Relaxed structures: RhPt2Al4

Films of RhPt2Al4 were cut with (0001) or (10-11) faces. Each has the bulk's composition, and bare surfaces. Indices refer to the conventional cell of the ordered crystal (R-3m). The in-plane lattice was held at the bulk's, and all atoms relaxed.

RhPt2Al4 (R-3m), relaxed in PBEsol:
{"group": "R-3m", "cell": {"a": 4.214, "c": 20.484}, "sites": [["Al", "6c", 0, 0, 0.1286], ["Al", "6c", 0, 0, 0.3796], ["Pt", "6c", 0, 0, 0.2513], ["Rh", "3a", 0, 0, 0]]}

The (0001) surface of RhPt2Al4 (R-3m), 13.7 Å film, relaxed in r2SCAN:
14
Lattice="4.2193 0 0 -2.1096 3.654 0 0 0 25.1019" pbc="T T F"
Al 2.11 1.218 6.598
Pt 0 0 7.416
Al 0 2.436 8.141
Rh 2.11 1.218 9.157
Al 0 0 10.03
Pt 0 2.436 10.817
Al 2.11 1.218 11.77
Al 0 2.436 13.332
Pt 2.11 1.218 14.285
Al 0 0 15.072
Rh 0 2.436 15.945
Al 2.11 1.218 16.96
Pt 0 0 17.686
Al 0 2.436 18.503

The (0001) surface of RhPt2Al4 (R-3m), 13.7 Å film, relaxed in PBEsol:
14
Lattice="4.2144 0 0 -2.1072 3.6498 0 0 0 25.1019" pbc="T T F"
Al 2.107 1.217 6.603
Pt 0 0 7.433
Al 0 2.433 8.152
Rh 2.107 1.217 9.166
Al 0 0 10.044
Pt 0 2.433 10.813
Al 2.107 1.217 11.774
Al 0 2.433 13.328
Pt 2.107 1.217 14.289
Al 0 0 15.058
Rh 0 2.433 15.936
Al 2.107 1.217 16.95
Pt 0 0 17.669
Al 0 2.433 18.499

The (10-11) surface of RhPt2Al4 (R-3m), 10.8 Å film, relaxed in r2SCAN:
21
Lattice="4.2193 0 0 -2.1096 6.9547 0 0 0 22.9126" pbc="T T F"
Al 2.11 5.78 6.661
Pt 0 1.266 7.114
Al 0 3.679 7.552
Rh 0 6.193 7.799
Al 2.11 1.905 8.204
Pt 2.11 4.394 8.8
Al 0 0.07 9.245
Al 0 4.971 10.104
Pt 2.11 0.587 10.54
Al 2.11 3.056 10.979
Rh 2.11 5.672 11.456
Al 0 1.334 11.934
Pt 0 3.802 12.372
Al 0 6.374 12.809
Al 2.11 4.32 13.668
Pt 2.11 6.95 14.112
Al 0 2.485 14.709
Rh 0 5.151 15.114
Al 2.11 0.71 15.36
Pt 2.11 3.123 15.798
Al 2.11 5.565 16.252

The (10-11) surface of RhPt2Al4 (R-3m), 10.8 Å film, relaxed in PBEsol:
21
Lattice="4.2144 0 0 -2.1072 6.9356 0 0 0 22.9126" pbc="T T F"
Al 2.107 5.759 6.653
Pt 0 1.257 7.117
Al 0 3.672 7.543
Rh 0 6.186 7.812
Al 2.107 1.902 8.208
Pt 2.107 4.392 8.803
Al 0 0.076 9.252
Al 0 4.949 10.103
Pt 2.107 0.58 10.543
Al 2.107 3.046 10.978
Rh 2.107 5.657 11.456
Al 0 1.331 11.935
Pt 0 3.798 12.369
Al 0 6.364 12.809
Al 2.107 4.302 13.661
Pt 2.107 6.921 14.11
Al 0 2.476 14.705
Rh 0 5.128 15.101
Al 2.107 0.705 15.369
Pt 2.107 3.121 15.796
Al 2.107 5.554 16.26
